Relaxed crystal structures

BaZrO3 (Pm-3m), relaxed in r2SCAN+rVV10:
{"group": "Pm-3m", "cell": {"a": 4.193}, "sites": [["Ba", "1a", 0, 0, 0], ["Zr", "1b", 0.5, 0.5, 0.5], ["O", "3c", 0, 0.5, 0.5]]}

BaSiO3 (Pm-3m), relaxed in r2SCAN+rVV10:
{"group": "Pm-3m", "cell": {"a": 3.781}, "sites": [["Ba", "1a", 0, 0, 0], ["Si", "1b", 0.5, 0.5, 0.5], ["O", "3c", 0, 0.5, 0.5]]}

BaSnO3 (Pm-3m), relaxed in r2SCAN+rVV10:
{"group": "Pm-3m", "cell": {"a": 4.118}, "sites": [["Ba", "1a", 0, 0, 0], ["Sn", "1b", 0.5, 0.5, 0.5], ["O", "3c", 0, 0.5, 0.5]]}
